Relaxed structures from a DFT study of one Bi atom on free-standing monolayer h-BN with a six-atom hole (one ring) whose 6 rim atoms each carry one H

They can include metastable forms and reference structures, such as a clean host or a free molecule. Learned potentials proposed many of the starting structures, and made any amorphous part.

A slab (B33BiH6N33, net moment 1 μB), relaxed in r2SCAN+rVV10:
73
Lattice="14.9964 0 0 -7.4982 12.9873 0 0 0 14" pbc="T T F"
H 13.488 0.883 5.626
H 7.508 11.242 5.627
H 5.788 12.001 5.638
N 11.237 0.731 5.927
B 12.471 1.466 5.866
N 6.25 9.369 5.928
B 7.504 10.069 5.867
B 9.985 1.451 6.026
N 12.49 2.885 6.011
B 6.248 7.924 6.026
N 3.745 9.375 6.024
N 8.742 9.376 6.013
B 2.495 10.1 6.047
B 4.995 10.07 5.99
N 2.492 11.546 6.024
N 4.977 11.533 6.023
B 3.719 12.28 5.99
N 8.744 0.724 6.076
B 7.495 1.445 6.126
N 7.497 2.888 6.129
N 9.992 2.889 6.056
B -1.252 3.615 6.095
B 8.744 3.61 6.099
B 11.242 3.612 6.058
N -1.254 5.059 6.093
N 1.251 5.057 6.149
N 6.248 5.051 6.129
N 8.746 5.051 6.104
N 11.244 5.052 6.09
B -2.501 5.776 6.087
B -0.001 5.775 6.118
B 2.498 5.773 6.138
B 4.998 5.77 6.126
B 7.497 5.769 6.1
B 9.996 5.773 6.096
N -2.5 7.216 6.09
N 0 7.218 6.105
N 2.498 7.216 6.099
N 4.997 7.213 6.077
N 7.497 7.211 6.056
N 9.996 7.214 6.09
B -3.748 7.936 6.088
B -1.25 7.938 6.099
B 1.248 7.937 6.096
B 3.746 7.93 6.067
B 8.747 7.932 6.059
N -3.746 9.374 6.094
N -1.248 9.38 6.105
N 1.25 9.381 6.08
B -4.995 10.098 6.097
B -2.499 10.101 6.118
B -0.001 10.102 6.097
N -2.494 11.544 6.15
N -0.001 11.545 6.099
B -1.251 12.266 6.138
B 1.241 12.269 6.067
N 3.752 0.728 6.229
N 6.25 0.723 6.16
B 5.003 1.446 6.197
B 2.526 1.46 6.244
N -0.006 2.946 6.195
N 2.505 2.887 6.228
N 5 2.889 6.192
B 1.247 3.613 6.197
B 3.753 3.612 6.197
B 6.248 3.609 6.153
N 3.75 5.053 6.159
N -4.951 11.511 6.196
B -3.747 12.262 6.198
H 1.492 0.863 6.26
H -0.011 1.942 6.26
H -5.823 12.009 6.262
Bi 5.606 11.896 8.374

A slab (B33BiH6N33, net moment 1 μB), relaxed in r2SCAN+rVV10:
73
Lattice="14.9964 0 0 -7.4982 12.9873 0 0 0 14" pbc="T T F"
H 1.506 0.862 5.618
H 13.488 0.862 5.618
N 3.754 0.724 5.849
N 11.241 0.724 5.848
B 2.533 1.459 5.752
B 12.462 1.459 5.751
H -0.001 1.943 5.773
N -0.001 2.948 5.768
N 2.509 2.886 5.793
N 12.486 2.886 5.792
B -1.253 3.615 5.792
B 1.25 3.615 5.792
N -1.255 5.058 5.835
N 1.253 5.058 5.835
N 6.25 0.722 5.926
N 8.744 0.722 5.926
B 5.005 1.445 5.889
B 7.497 1.444 5.927
B 9.989 1.445 5.889
N 5.002 2.887 5.887
N 7.497 2.887 5.928
N 9.993 2.887 5.887
B 3.755 3.612 5.861
B 6.25 3.609 5.925
B 8.744 3.609 5.925
B 11.239 3.612 5.861
N 3.751 5.052 5.897
N 11.243 5.052 5.897
B -2.502 5.774 5.887
B -0.001 5.773 5.857
B 2.5 5.774 5.888
N -2.5 7.214 5.936
N -0.001 7.215 5.904
N 2.498 7.214 5.937
B -1.25 7.935 5.931
B 1.248 7.935 5.932
B -0.001 10.099 5.949
N -0.001 11.542 5.947
B -3.739 12.261 5.924
B -1.247 12.265 5.94
B 1.245 12.265 5.94
B 3.737 12.261 5.924
N 6.248 5.05 5.96
N 8.746 5.051 5.96
B 4.999 5.772 5.953
B 7.497 5.77 6.004
B 9.995 5.772 5.952
N 4.998 7.213 6.003
N 9.997 7.213 6.002
B -3.748 7.932 5.995
B 3.745 7.932 5.995
N -3.745 9.371 6.027
N -1.25 9.377 5.952
N 1.247 9.377 5.952
N 3.743 9.371 6.027
B -2.498 10.098 5.976
B 2.496 10.098 5.976
N -4.945 11.509 5.992
N -2.491 11.542 5.953
N 2.489 11.542 5.953
N 4.943 11.509 5.991
H -5.802 12.036 5.962
H 5.8 12.036 5.961
N 7.497 7.211 6.092
B 6.244 7.928 6.103
B 8.75 7.928 6.103
B -4.992 10.092 6.098
B 4.99 10.092 6.098
N 6.242 9.369 6.241
N 8.752 9.369 6.241
B 7.497 9.994 6.549
H 7.497 11.329 6.453
Bi 7.497 11.739 8.382

A slab (B33BiH6N33, net moment 1 μB), relaxed in r2SCAN+rVV10:
73
Lattice="14.9964 0 0 -7.4982 12.9873 0 0 0 14" pbc="T T F"
H 1.518 0.867 5.439
H 13.52 0.866 5.464
B 2.552 1.464 5.525
B 12.486 1.463 5.543
N 3.772 0.726 5.578
N 6.271 0.723 5.644
N 8.767 0.723 5.649
N 11.266 0.725 5.594
B 5.026 1.446 5.614
B 7.519 1.444 5.646
B 10.012 1.445 5.625
H 0.02 1.948 5.55
N 2.529 2.889 5.568
N 5.023 2.888 5.621
N 7.519 2.888 5.649
N 10.015 2.888 5.629
N 12.509 2.889 5.579
N 0.021 2.953 5.567
B -1.231 3.619 5.591
B 1.272 3.619 5.586
B 3.777 3.615 5.617
B 11.261 3.615 5.624
N -1.233 5.061 5.636
N 1.275 5.061 5.634
H -5.8 12.005 5.589
B -3.724 12.261 5.638
B 3.767 12.259 5.65
B 6.272 3.61 5.653
B 8.766 3.61 5.655
N 3.774 5.055 5.66
N 6.27 5.052 5.691
N 8.767 5.052 5.69
N 11.264 5.055 5.661
B -2.481 5.777 5.67
B 0.021 5.777 5.657
B 2.522 5.777 5.671
B 5.022 5.775 5.7
B 7.519 5.771 5.73
B 10.016 5.775 5.696
N -2.479 7.217 5.713
N 0.021 7.218 5.696
N 2.52 7.217 5.72
N 10.016 7.217 5.741
B -1.229 7.938 5.711
B 1.27 7.938 5.716
N -1.229 9.38 5.715
N 1.27 9.38 5.721
B -2.478 10.1 5.726
B 0.021 10.101 5.706
B 2.52 10.1 5.735
N -4.931 11.504 5.673
N -2.474 11.544 5.687
N 0.021 11.545 5.688
N 2.515 11.544 5.693
N 4.972 11.502 5.68
H 5.845 12.004 5.65
B -1.227 12.266 5.671
B 1.269 12.265 5.675
N 5.022 7.217 5.753
N 7.519 7.212 5.813
B -3.727 7.934 5.753
B 3.768 7.935 5.766
B 6.27 7.933 5.84
B 8.767 7.932 5.828
N -3.725 9.373 5.781
N 3.767 9.372 5.797
B -4.975 10.09 5.825
B 5.017 10.092 5.847
N 6.273 9.374 5.999
N 8.764 9.375 5.978
B 7.52 10.009 6.329
Bi 7.612 11.811 7.918
H 6.006 11.307 8.561

A slab (B33BiH6N33, net moment 1 μB), relaxed in r2SCAN+rVV10:
73
Lattice="14.9964 0 0 -7.4982 12.9873 0 0 0 14" pbc="T T F"
H 1.779 0.934 5.554
H 13.459 0.889 6.132
H -0.007 1.972 6.196
B 12.431 1.481 6.282
N -0.025 2.969 6.332
N 11.214 0.743 6.382
N 12.457 2.906 6.36
B -1.276 3.631 6.387
H 7.532 11.264 6.377
N 4.927 11.528 6.431
H 5.797 12.032 6.419
B 3.721 12.277 6.426
N 8.72 0.733 6.534
B 2.405 1.388 6.495
B 9.962 1.459 6.471
N 9.964 2.901 6.501
B 1.237 3.625 6.474
B 11.211 3.626 6.473
N -1.282 5.072 6.505
N 3.728 9.386 6.55
B 2.48 10.112 6.542
B 4.975 10.112 6.513
N 2.473 11.555 6.493
B 1.23 12.277 6.539
B 7.47 1.453 6.595
N 2.458 2.882 6.566
N 4.965 2.883 6.631
N 7.467 2.895 6.599
B 3.696 3.594 6.622
B 6.208 3.608 6.627
B 8.713 3.618 6.575
N 1.226 5.073 6.552
N 3.718 5.051 6.633
N 6.219 5.056 6.644
N 8.718 5.062 6.624
N 11.215 5.067 6.557
B -2.527 5.785 6.566
B -0.023 5.784 6.55
B 2.475 5.782 6.605
B 4.965 5.772 6.644
B 9.968 5.78 6.632
N -2.527 7.23 6.645
N -0.024 7.229 6.603
N 2.477 7.228 6.609
N 4.976 7.222 6.637
B -1.27 7.944 6.647
B 1.229 7.946 6.603
B 3.725 7.946 6.602
B 6.223 7.943 6.646
N 1.229 9.39 6.591
N 6.241 9.392 6.583
B -0.015 10.11 6.63
B 7.485 10.091 6.603
N -0.014 11.551 6.608
N 3.731 0.696 6.73
N 6.227 0.726 6.657
B 4.964 1.44 6.665
B 7.466 5.777 6.653
N 7.476 7.227 6.683
N 9.973 7.226 6.715
B -3.773 7.941 6.721
B 8.725 7.94 6.738
N -1.269 9.388 6.694
B -1.252 12.277 6.676
N -3.773 9.39 6.837
N 8.732 9.4 6.813
B -2.505 10.106 6.794
N -2.494 11.546 6.807
B -3.702 12.298 6.946
B -5.018 10.085 6.989
N -4.912 11.523 7.48
Bi 0.972 0.119 8.221
H -4.614 11.343 8.446

A slab (B33BiH6N33, net moment 1 μB), relaxed in r2SCAN+rVV10:
73
Lattice="14.9964 0 0 -7.4982 12.9873 0 0 0 14" pbc="T T F"
H 13.462 0.85 5.525
H 7.466 11.235 5.509
H 1.467 0.849 5.564
B 12.43 1.445 5.637
B 7.465 10.044 5.627
H 5.779 11.997 5.618
N 3.721 0.711 5.713
N 11.208 0.711 5.687
B 2.5 1.445 5.665
B 9.956 1.429 5.741
H -0.033 1.928 5.678
N -0.033 2.932 5.703
N 2.475 2.87 5.717
N 12.455 2.87 5.701
B -1.285 3.6 5.716
B 1.218 3.6 5.724
B 11.207 3.595 5.748
B 6.214 7.911 5.737
B 8.716 7.91 5.742
N -3.777 9.355 5.746
N 3.711 9.355 5.733
N 6.218 9.354 5.681
N 8.712 9.354 5.691
B -5.025 10.077 5.706
B 2.463 10.082 5.746
B 4.958 10.077 5.686
N -4.977 11.495 5.69
N 2.457 11.526 5.734
N 4.909 11.494 5.654
H -5.847 11.997 5.662
B -3.773 12.245 5.716
B 3.706 12.245 5.689
N 6.218 0.705 5.773
N 8.712 0.705 5.765
B 4.974 1.429 5.756
B 7.465 1.427 5.778
N 4.969 2.871 5.77
N 7.465 2.87 5.785
N 9.961 2.87 5.759
B 3.723 3.595 5.758
B 6.218 3.591 5.784
B 8.712 3.591 5.779
N -1.287 5.041 5.752
N 1.22 5.041 5.756
N 3.718 5.035 5.775
N 6.216 5.033 5.785
N 8.714 5.033 5.783
N 11.212 5.035 5.77
B -2.534 5.758 5.766
B -0.033 5.758 5.763
B 2.468 5.758 5.769
B 4.967 5.754 5.778
B 7.465 5.752 5.778
B 9.963 5.754 5.776
N -2.532 7.198 5.774
N -0.033 7.2 5.777
N 2.466 7.198 5.773
N 4.965 7.195 5.763
N 7.465 7.194 5.755
N 9.965 7.195 5.767
B -3.78 7.916 5.763
B -1.282 7.92 5.776
B 1.216 7.92 5.774
B 3.714 7.916 5.757
N -1.281 9.361 5.775
N 1.215 9.361 5.77
B -2.53 10.082 5.758
B -0.033 10.083 5.773
N -2.524 11.526 5.751
N -0.033 11.526 5.772
B -1.28 12.248 5.766
B 1.213 12.248 5.758
Bi 7.4 12.909 8.491

A slab (B33BiH6N33, net moment 1 μB), relaxed in r2SCAN+rVV10:
73
Lattice="14.9964 0 0 -7.4982 12.9873 0 0 0 14" pbc="T T F"
H 1.509 0.925 5.625
H 7.499 11.202 5.569
B 7.51 10.019 5.744
N -4.929 11.482 5.747
H -5.803 11.98 5.72
N 8.761 9.331 5.789
B -4.976 10.061 5.788
N 3.759 0.706 5.939
B 2.538 1.446 5.947
B 8.768 7.89 5.913
N -3.728 9.339 5.87
N 6.265 9.338 5.898
B -2.482 10.07 5.92
N -2.479 11.516 5.918
B -3.73 12.235 5.853
N -2.482 7.182 6.043
N 7.516 7.175 5.976
N 10.017 7.174 5.976
B -3.731 7.9 5.956
B -1.236 7.907 6.048
B 6.266 7.895 5.976
N -1.233 9.347 5.99
B 0.016 10.072 6.036
B 5.01 10.073 6.021
H 5.815 12.01 6.021
B -1.232 12.235 6.014
N 6.265 0.692 6.068
B 5.02 1.413 6.056
B 7.523 1.409 6.142
N 5.014 2.856 6.122
B 6.273 3.574 6.136
N 6.267 5.017 6.115
N 8.768 5.014 6.134
B 5.022 5.741 6.113
B 7.521 5.733 6.073
B 10.017 5.735 6.101
N 0.016 7.182 6.121
N 2.515 7.182 6.104
N 5.016 7.179 6.058
B 1.266 7.91 6.092
B 3.767 7.907 6.069
N 1.265 9.348 6.064
N 3.763 9.343 6.065
B 2.516 10.078 6.092
N 0.013 11.513 6.056
N 4.961 11.486 6.137
B 1.265 12.236 6.14
N 8.768 0.69 6.183
N 2.507 2.859 6.236
N 7.518 2.854 6.17
B 3.775 3.583 6.179
B 8.775 3.569 6.226
N 3.768 5.021 6.174
N 11.266 5.021 6.208
B -2.491 5.748 6.185
B 2.523 5.748 6.173
N 2.507 11.515 6.16
N -1.238 5.033 6.33
N 1.269 5.022 6.288
B 0.01 5.751 6.254
B 3.757 12.255 6.282
B 10.029 1.397 6.359
N 10.017 2.855 6.371
B 11.266 3.584 6.411
N 11.258 0.679 6.518
B 1.299 3.602 6.455
B -1.29 3.628 6.643
N 12.51 2.9 6.683
N 0.041 2.968 7.021
B 12.353 1.47 7.207
Bi -0.347 0.687 7.509
H 0.144 3.185 8.019
H 12.203 1.462 8.431

A slab (B33BiH6N33, net moment 1 μB), relaxed in r2SCAN+rVV10:
73
Lattice="14.9964 0 0 -7.4982 12.9873 0 0 0 14" pbc="T T F"
H 1.502 0.868 5.475
H 13.497 0.866 5.543
H 7.497 11.255 5.505
N 3.755 0.729 5.648
B 2.533 1.463 5.591
B 12.464 1.462 5.633
H 0 1.946 5.62
N 0 2.951 5.647
B 7.498 10.063 5.61
N -4.942 11.512 5.627
H -5.812 12.014 5.595
H 5.813 12.015 5.643
N 6.251 0.723 5.729
N 8.745 0.723 5.739
N 11.242 0.729 5.682
B 5.007 1.447 5.703
B 7.498 1.445 5.742
B 9.99 1.447 5.722
N 2.508 2.888 5.653
N 5.002 2.889 5.719
N 7.498 2.887 5.749
N 9.994 2.889 5.733
N 12.489 2.888 5.676
B -1.252 3.618 5.676
B 1.252 3.618 5.666
B 3.756 3.613 5.705
B 6.251 3.609 5.742
B 8.746 3.61 5.747
B 11.24 3.613 5.719
N -1.253 5.059 5.713
N 1.254 5.059 5.707
N 3.752 5.053 5.73
N 6.249 5.051 5.748
N 8.747 5.051 5.749
N 11.245 5.053 5.736
B -2.501 5.776 5.73
B 0 5.776 5.721
B 2.501 5.776 5.726
B 5 5.772 5.741
B 7.498 5.77 5.744
B 9.997 5.772 5.742
N -2.499 7.216 5.737
N 0 7.217 5.74
N 2.499 7.216 5.739
N 4.999 7.212 5.735
N 7.498 7.212 5.725
N 9.998 7.213 5.73
B -3.747 7.934 5.725
B -1.249 7.938 5.739
B 1.249 7.938 5.741
B 3.747 7.934 5.732
B 6.248 7.928 5.714
B 8.749 7.929 5.708
N -3.744 9.373 5.703
N -1.248 9.379 5.738
N 1.248 9.379 5.743
N 3.744 9.373 5.718
N 6.252 9.372 5.669
N 8.745 9.372 5.658
B -4.991 10.095 5.66
B -2.497 10.1 5.714
B 0 10.101 5.741
B 2.497 10.1 5.728
B 4.991 10.095 5.682
N -2.49 11.544 5.701
N 0 11.544 5.739
N 2.491 11.544 5.721
N 4.943 11.512 5.667
B -3.739 12.263 5.655
B -1.246 12.266 5.724
B 1.246 12.266 5.734
B 3.74 12.263 5.688
Bi -7.406 12.98 8.525

A slab (B33BiH6N33, net moment 1 μB), relaxed in r2SCAN+rVV10:
73
Lattice="14.9964 0 0 -7.4982 12.9873 0 0 0 14" pbc="T T F"
H 1.475 0.859 5.515
H 13.473 0.858 5.538
H 7.473 11.245 5.473
B 2.508 1.454 5.614
B 12.44 1.454 5.629
N 6.227 9.363 5.646
N 8.72 9.363 5.642
B -5.016 10.086 5.65
B 7.473 10.054 5.587
N -4.967 11.504 5.626
N 4.918 11.504 5.642
H -5.837 12.006 5.596
H 5.788 12.006 5.616
N 3.73 0.72 5.657
N 6.227 0.715 5.722
N 8.72 0.715 5.726
N 11.218 0.72 5.669
B 4.982 1.438 5.704
B 7.474 1.436 5.732
B 9.965 1.438 5.71
H -0.025 1.937 5.655
N -0.025 2.942 5.675
N 2.483 2.879 5.672
N 4.978 2.88 5.72
N 7.474 2.879 5.74
N 9.969 2.88 5.724
N 12.464 2.879 5.679
B -1.276 3.609 5.688
B 1.227 3.609 5.685
B 3.732 3.605 5.711
B 6.226 3.601 5.736
B 8.721 3.601 5.737
B 11.216 3.605 5.715
N 3.727 5.045 5.729
N 6.225 5.042 5.738
N 8.722 5.042 5.739
N 11.22 5.045 5.73
N -1.278 5.051 5.715
N 1.229 5.051 5.714
B -2.526 5.767 5.725
B -0.025 5.767 5.722
B 2.476 5.767 5.724
B 4.975 5.764 5.732
B 7.474 5.761 5.732
B 9.972 5.764 5.732
N -2.524 7.207 5.728
N -0.025 7.209 5.732
N 2.474 7.207 5.729
N 4.974 7.204 5.721
N 7.474 7.203 5.71
N 9.973 7.204 5.719
B -3.772 7.926 5.714
B -1.274 7.929 5.729
B 1.224 7.929 5.73
B 3.723 7.926 5.716
B 6.223 7.92 5.696
B 8.724 7.92 5.694
N -3.769 9.364 5.692
N -1.273 9.371 5.726
N 1.223 9.371 5.727
N 3.719 9.364 5.698
B -2.521 10.092 5.705
B -0.025 10.092 5.727
B 2.472 10.092 5.71
B 4.967 10.086 5.659
N -2.515 11.535 5.696
N -0.025 11.536 5.725
N 2.466 11.535 5.702
B -3.764 12.254 5.657
B -1.271 12.257 5.716
B 1.222 12.257 5.719
B 3.715 12.254 5.669
Bi 7.507 12.895 8.527

A slab (B33BiH6N33, net moment 1 μB), relaxed in r2SCAN+rVV10:
73
Lattice="14.9964 0 0 -7.4982 12.9873 0 0 0 14" pbc="T T F"
H 4.611 11.354 5.552
Bi 14.02 0.136 5.775
N 4.91 11.535 6.517
B 5.018 10.096 7.008
B 3.701 12.31 7.053
N 3.773 9.401 7.165
N 6.264 9.411 7.18
B 2.505 10.117 7.21
N 2.493 11.557 7.195
N 8.769 0.737 7.347
N 11.265 0.707 7.27
B 10.032 1.451 7.338
B 7.53 5.788 7.348
N 5.024 7.237 7.289
N 7.52 7.238 7.314
B 3.773 7.952 7.283
B 6.271 7.951 7.259
B 8.774 7.954 7.347
N 1.269 9.399 7.312
B 1.252 12.288 7.328
B 7.526 1.464 7.409
N 7.529 2.906 7.405
N 10.031 2.894 7.373
N 12.539 2.892 7.437
B 6.284 3.629 7.43
B 8.788 3.619 7.377
B 11.3 3.605 7.381
N 6.278 5.073 7.381
N 8.778 5.067 7.357
N 11.279 5.062 7.369
B -2.475 5.792 7.399
B 2.527 5.797 7.444
B 5.029 5.791 7.374
B 10.032 5.783 7.356
N -2.477 7.239 7.392
N 0.024 7.24 7.405
N 2.526 7.241 7.364
N 10.021 7.233 7.358
B -3.725 7.957 7.394
B -1.229 7.958 7.401
B 1.27 7.955 7.361
N -3.728 9.398 7.442
N -1.229 9.401 7.41
N 8.756 9.403 7.403
B 0.015 10.122 7.374
B 7.512 10.102 7.382
N 0.014 11.563 7.396
N 6.277 0.744 7.468
B 12.591 1.398 7.506
B 5.034 1.471 7.531
N 5.033 2.913 7.505
B -1.237 3.635 7.533
B 3.786 3.638 7.536
N -1.226 5.084 7.456
N 1.282 5.084 7.507
N 3.781 5.079 7.452
B 0.022 5.795 7.459
B -4.975 10.124 7.472
B -2.48 10.123 7.454
N -4.927 11.54 7.549
N -2.473 11.567 7.503
B -1.23 12.288 7.462
N 3.782 0.754 7.617
N 2.54 2.917 7.65
B 1.276 3.642 7.624
H 7.466 11.277 7.602
H -5.797 12.046 7.557
B -3.721 12.288 7.565
B 2.565 1.492 7.722
N 0.025 2.98 7.678
H 0.007 1.982 7.814
H 1.538 0.898 7.872
H 13.216 0.943 8.448

A slab (B33BiH6N33, net moment 1 μB), relaxed in r2SCAN+rVV10:
73
Lattice="14.9964 0 0 -7.4982 12.9873 0 0 0 14" pbc="T T F"
H 1.507 0.859 5.485
H 13.502 0.858 5.5
H 7.504 11.247 5.511
B 2.539 1.455 5.595
B 12.47 1.454 5.604
H 0.006 1.938 5.605
N 0.006 2.943 5.635
B 7.504 10.055 5.61
N -4.937 11.504 5.639
H -5.807 12.006 5.613
H 5.819 12.007 5.627
N 3.76 0.721 5.651
N 6.257 0.715 5.721
N 8.751 0.715 5.724
N 11.248 0.721 5.659
B 5.013 1.439 5.699
B 7.504 1.437 5.73
B 9.996 1.439 5.704
N 2.514 2.88 5.65
N 5.008 2.88 5.713
N 7.504 2.879 5.737
N 10 2.88 5.716
N 12.494 2.88 5.655
B -1.246 3.61 5.66
B 1.258 3.61 5.658
B 3.762 3.605 5.699
B 6.257 3.601 5.733
B 8.751 3.601 5.733
B 11.246 3.605 5.702
N 3.758 5.045 5.722
N 6.255 5.042 5.737
N 8.753 5.042 5.737
N 11.251 5.045 5.722
N -1.248 5.051 5.699
N 1.259 5.051 5.698
B -2.495 5.768 5.717
B 0.006 5.768 5.709
B 2.507 5.768 5.717
B 5.006 5.764 5.731
B 7.504 5.762 5.734
B 10.003 5.764 5.731
N -2.493 7.208 5.726
N 0.006 7.209 5.728
N 2.505 7.208 5.727
N 5.004 7.204 5.725
N 7.504 7.203 5.717
N 10.004 7.204 5.723
B -3.741 7.926 5.717
B -1.243 7.929 5.728
B 1.255 7.929 5.729
B 3.753 7.926 5.72
B 6.254 7.92 5.705
B 8.755 7.92 5.703
N -3.738 9.365 5.7
N -1.242 9.371 5.728
N 1.254 9.371 5.729
N 3.75 9.365 5.704
N 6.258 9.364 5.662
N 8.751 9.364 5.658
B -4.985 10.087 5.663
B -2.491 10.092 5.709
B 0.006 10.093 5.729
B 2.503 10.092 5.713
B 4.997 10.087 5.67
N -2.485 11.536 5.698
N 0.006 11.536 5.727
N 2.496 11.536 5.704
N 4.949 11.504 5.65
B -3.734 12.255 5.66
B -1.241 12.258 5.716
B 1.252 12.258 5.719
B 3.746 12.255 5.669
Bi 0.026 0.029 8.515

A slab (B33BiH6N33, net moment 1 μB), relaxed in r2SCAN+rVV10:
73
Lattice="14.9964 0 0 -7.4982 12.9873 0 0 0 14" pbc="T T F"
H 7.52 11.271 5.429
H 1.518 0.879 5.508
B 7.52 10.078 5.522
H -5.791 12.026 5.542
N 3.776 0.743 5.603
B 2.553 1.475 5.582
B 5.029 1.46 5.65
N 2.524 2.901 5.641
N 7.519 7.226 5.631
B 6.268 7.945 5.624
B 8.771 7.941 5.623
N -3.722 9.385 5.643
N 6.271 9.391 5.581
N 8.767 9.384 5.567
B -4.969 10.108 5.586
B 5.013 10.117 5.641
N -4.92 11.525 5.564
H 5.83 12.045 5.634
B -3.718 12.276 5.603
N 6.275 0.737 5.683
B 7.523 1.458 5.721
H 0.011 1.959 5.669
N 5.023 2.902 5.659
N 7.52 2.901 5.715
B 1.269 3.629 5.708
B 3.776 3.627 5.662
B 6.272 3.623 5.682
N 1.272 5.07 5.747
N 3.772 5.067 5.685
N 6.27 5.064 5.672
N 8.769 5.063 5.71
B 2.521 5.789 5.716
B 5.021 5.787 5.672
B 7.52 5.784 5.67
B 10.019 5.783 5.718
N -2.478 7.229 5.743
N 2.52 7.23 5.718
N 5.019 7.228 5.661
N 10.02 7.224 5.672
B -3.726 7.947 5.685
B -1.228 7.951 5.741
B 1.27 7.952 5.736
B 3.769 7.951 5.689
N -1.226 9.392 5.717
N 1.27 9.394 5.738
N 3.767 9.391 5.696
B -2.475 10.113 5.671
B 0.022 10.115 5.733
B 2.519 10.117 5.743
N 4.959 11.54 5.67
N -2.468 11.557 5.651
N 0.022 11.558 5.735
B -1.224 12.279 5.69
N 8.771 0.737 5.768
N 10.015 2.902 5.84
N 0.01 2.962 5.751
B 8.768 3.622 5.753
N -1.234 5.072 5.837
N 11.268 5.062 5.777
B -2.481 5.789 5.794
B 0.02 5.788 5.779
N 0.021 7.23 5.755
N 2.512 11.56 5.802
B 1.268 12.28 5.778
B 3.76 12.282 5.849
B 10.015 1.46 5.858
B -1.238 3.631 5.888
B 11.263 3.623 5.865
N 11.265 0.741 6.012
N 12.51 2.899 6.026
B 12.435 1.5 6.36
Bi 14.026 0.648 7.949
H 5.272 12.502 8.571

A slab (B33BiH6N33, net moment 1 μB), relaxed in r2SCAN+rVV10:
73
Lattice="14.9964 0 0 -7.4982 12.9873 0 0 0 14" pbc="T T F"
H 1.517 0.888 5.436
H 7.517 11.281 5.431
N 3.775 0.751 5.548
B 2.551 1.484 5.518
N 8.765 9.394 5.546
B 7.518 10.088 5.516
N -4.921 11.534 5.52
H -5.792 12.035 5.496
N 6.273 0.746 5.643
B 5.028 1.469 5.601
H 0.008 1.968 5.601
N 2.523 2.909 5.58
N 5.021 2.911 5.612
B 1.267 3.638 5.646
B 3.774 3.636 5.612
B 6.271 3.632 5.643
N 3.77 5.075 5.644
N 6.269 5.073 5.64
B 5.019 5.795 5.641
B 7.518 5.793 5.642
N 5.018 7.237 5.643
N 7.517 7.235 5.611
N 10.018 7.233 5.639
B -3.727 7.956 5.649
B 6.266 7.954 5.612
B 8.769 7.95 5.599
N -3.724 9.394 5.607
N 6.27 9.4 5.58
B -4.971 10.117 5.553
B -2.476 10.122 5.633
B 5.011 10.126 5.644
N -2.47 11.566 5.609
H 5.829 12.052 5.65
B -3.719 12.285 5.554
N 8.769 0.746 5.744
B 7.521 1.467 5.687
N 7.519 2.91 5.68
N 0.007 2.97 5.686
B 8.766 3.631 5.719
N 1.271 5.078 5.694
N 8.767 5.072 5.676
N 11.266 5.071 5.734
B -2.482 5.798 5.748
B 0.018 5.797 5.729
B 2.519 5.798 5.674
B 10.017 5.792 5.681
N -2.48 7.238 5.701
N 0.019 7.239 5.714
N 2.519 7.239 5.689
B -1.23 7.96 5.702
B 1.269 7.961 5.705
B 3.767 7.96 5.672
N -1.228 9.401 5.681
N 1.269 9.403 5.716
N 3.765 9.4 5.69
B 0.02 10.124 5.705
B 2.517 10.126 5.732
N 4.958 11.547 5.681
N 0.02 11.567 5.707
B -1.226 12.288 5.653
B 10.013 1.469 5.834
N 10.014 2.911 5.807
B -1.24 3.64 5.832
B 11.261 3.633 5.824
N -1.236 5.081 5.784
N 2.51 11.569 5.793
B 1.266 12.289 5.758
B 3.758 12.292 5.846
N 11.263 0.751 5.998
N 12.509 2.909 5.98
B 12.435 1.513 6.332
Bi 14.039 0.687 7.921
H 5.292 12.548 8.569

A slab (B33H6N33), relaxed in r2SCAN+rVV10:
72
Lattice="14.9964 0 0 -7.4982 12.9873 0 0 0 14" pbc="T T F"
N 3.752 0.728 7.019
N 6.25 0.723 7.013
N 8.743 0.723 7.002
N 11.241 0.728 6.99
H 1.494 0.863 7.028
H 13.5 0.863 6.986
B 5.005 1.447 7.016
B 7.497 1.444 7.007
B 9.988 1.447 6.998
B 2.529 1.461 7.022
B 12.464 1.461 6.992
H -0.001 1.946 7.009
N 2.506 2.887 7.019
N 5.001 2.888 7.014
N 7.497 2.887 7.006
N 9.993 2.888 7.001
N 12.487 2.887 7.001
N -0.001 2.951 7.011
B -1.253 3.617 7.008
B 1.25 3.617 7.016
B 3.755 3.613 7.016
B 6.25 3.609 7.009
B 8.744 3.609 7.004
B 11.239 3.613 7.002
N -1.255 5.059 7.012
N 1.252 5.059 7.016
N 3.75 5.053 7.013
N 6.248 5.05 7.006
N 8.746 5.05 7.004
N 11.243 5.053 7.007
B -2.502 5.775 7.011
B -0.001 5.776 7.015
B 2.499 5.775 7.014
B 4.998 5.772 7.007
B 7.497 5.769 7.004
B 9.995 5.772 7.006
N -2.5 7.215 7.013
N -0.001 7.217 7.015
N 2.498 7.215 7.011
N 4.997 7.212 7.002
N 7.497 7.211 7.001
N 9.997 7.212 7.007
B -3.749 7.934 7.011
B -1.25 7.937 7.015
B 1.248 7.937 7.012
B 3.746 7.934 7.003
B 6.246 7.928 6.998
B 8.747 7.928 7.002
N -3.745 9.372 7.012
N -1.249 9.379 7.015
N 1.246 9.379 7.009
N 3.742 9.372 6.997
N 6.251 9.372 6.99
N 8.743 9.372 7
B -4.993 10.095 7.007
B -2.498 10.1 7.015
B -0.002 10.1 7.012
B 2.495 10.1 7.001
B 4.99 10.095 6.987
B 7.497 10.065 6.992
H 7.497 11.261 6.986
N -4.944 11.512 7.011
N -2.492 11.543 7.016
N -0.001 11.544 7.011
N 2.489 11.543 6.997
N 4.941 11.512 6.978
H -5.814 12.014 7.008
H 5.811 12.014 6.972
B -3.741 12.262 7.016
B -1.248 12.265 7.014
B 1.245 12.265 7.003
B 3.738 12.262 6.987
